Relaxed surfaces of Pt4Sb5Bi3 (R3)

Miller indices refer to the conventional cell with roughly a = 9.3 Å, c = 11.6 Å. A slab's termination, or an adsorbate's site, needn't be the most stable one. Unless it was free, the lattice is the bulk crystal's, which may come from another functional.

A (10-11) slab with H added as an adsorbate (Bi6HPt8Sb10), relaxed in RPBE with the first 16 atoms held:
25
Lattice="6.7081 0 0 -0.0968 6.7074 0 0 0 26.2507" pbc="T T F"
Bi 1.387 1.089 6.003
Sb 4.687 2.456 6.185
Pt 0.335 3.467 7.022
Pt 3.76 0.108 7.185
Sb 6.167 5.958 7.544
Sb 2.814 4.253 7.607
Sb 2.411 0.909 9.324
Bi 5.722 2.572 9.33
Pt 6.685 0.023 10.127
Pt 3.132 3.39 10.193
Sb 0.705 4.308 11.024
Bi 4.026 5.947 11.064
Bi 0.723 0.997 12.687
Sb 4.018 2.651 12.718
Pt 6.519 3.573 13.493
Pt 3.267 0.139 13.629
Sb 2.322 4.337 14.359
Sb 5.588 5.966 14.362
Bi 5.934 2.689 16.128
Sb 2.606 0.924 16.164
Pt 0.12 0.018 16.593
Pt 3.266 3.478 16.782
Sb 0.98 4.526 17.779
Bi 4.33 5.874 17.783
H 3.767 2.924 18.204

A (10-11) slab with H added as an adsorbate (Bi6HPt8Sb10), relaxed in RPBE with the first 16 atoms held:
25
Lattice="6.7081 0 0 -0.0968 6.7074 0 0 0 26.2507" pbc="T T F"
Bi 4.526 5.858 5.994
Sb 1.21 4.523 6.087
Pt 3.455 3.52 7.122
Pt 0.295 0.042 7.16
Sb 2.769 0.951 7.58
Bi 6.064 2.672 7.587
Sb 2.31 4.335 9.373
Sb 5.641 5.988 9.352
Pt 3.267 0.139 10.122
Pt 6.519 3.573 10.258
Sb 4.018 2.651 11.032
Bi 0.723 0.997 11.064
Sb 0.705 4.308 12.727
Bi 4.026 5.947 12.687
Pt 6.685 0.023 13.624
Pt 3.132 3.39 13.557
Sb 2.404 0.919 14.435
Bi 5.676 2.54 14.373
Sb 2.638 4.217 16.152
Sb 6.023 5.954 16.159
Pt 3.569 0.045 16.748
Pt 0.142 3.432 16.718
Sb 4.491 2.459 17.591
Bi 1.135 1.055 17.853
H 3.946 6.18 18.169
